Relaxed point defects in Yb3Se2As2Cd2 (R-3m)

Each is one defect in a periodic cell, named by the atoms that it adds and removes. Nearby atoms may have rearranged, and its site needn't be the most stable one. Unless it was free, the lattice is the bulk crystal's, which may come from another functional.

One Se vacancy (As14Cd14Se13Yb21), relaxed in r2SCAN:
62
Lattice="10.7135 -3.7113 0 -8.5708 -7.4225 0 -2.1427 -1.2371 -13.7712" pbc="T T T"
Yb -6.428 -8.66 -13.769
Se -2.143 -11.143 -12.154
Se 4.292 -7.418 -12.153
Se -2.151 -3.707 -12.154
Se -8.579 -7.426 -12.143
Se -4.285 -7.414 -12.142
Se 0 -7.422 -12.135
Se 2.149 -3.717 -12.142
Yb -4.285 -9.897 -10.496
Yb -0.001 -9.898 -10.495
Yb -6.43 -6.185 -10.496
Yb -2.143 -6.185 -10.495
Yb 2.143 -6.186 -10.493
Yb 6.428 -6.185 -10.503
Yb -0.001 -2.475 -10.496
As -6.43 -8.66 -8.835
As -2.143 -8.662 -8.834
As 2.143 -8.66 -8.832
As -4.285 -4.946 -8.833
As -0.001 -4.947 -8.832
As 4.286 -4.948 -8.831
As 8.57 -4.949 -8.83
Cd -8.571 -7.422 -7.827
Cd -4.286 -7.423 -7.834
Cd -0.001 -7.423 -7.83
Cd 4.285 -7.422 -7.829
Cd -2.143 -3.711 -7.826
Cd 2.142 -3.711 -7.83
Cd 6.427 -3.713 -7.826
Cd -6.437 -8.654 -5.938
Cd -2.142 -8.671 -5.937
Cd 2.146 -8.667 -5.933
Cd -4.275 -4.942 -5.937
Cd -0.007 -4.946 -5.933
Cd 4.292 -4.943 -5.933
Cd 8.571 -4.949 -5.937
As -8.58 -7.427 -4.915
As -4.285 -7.423 -4.947
As -0.001 -7.427 -4.939
As 4.291 -7.421 -4.937
As -2.141 -3.7 -4.913
As 2.14 -3.707 -4.939
As 6.438 -3.718 -4.913
Yb 0 -9.892 -3.265
Yb -6.429 -6.188 -3.277
Yb -2.144 -6.182 -3.277
Yb 2.143 -6.185 -3.283
Yb 6.424 -6.188 -3.265
Yb 0.005 -2.476 -3.266
Yb 4.289 -2.474 -3.277
Se -2.145 -8.652 -1.635
Se 2.146 -8.652 -1.636
Se -4.291 -4.955 -1.634
Se 0.005 -4.955 -1.636
Se 4.277 -4.949 -1.636
Se 2.151 -1.239 -1.635
Yb -8.57 -7.422 -0.019
Yb 0.002 -7.424 -0.001
Yb 4.286 -7.42 -0.002
Yb -2.143 -3.712 -0.019
Yb 2.141 -3.712 -0.002
Yb 6.427 -3.711 -0.019
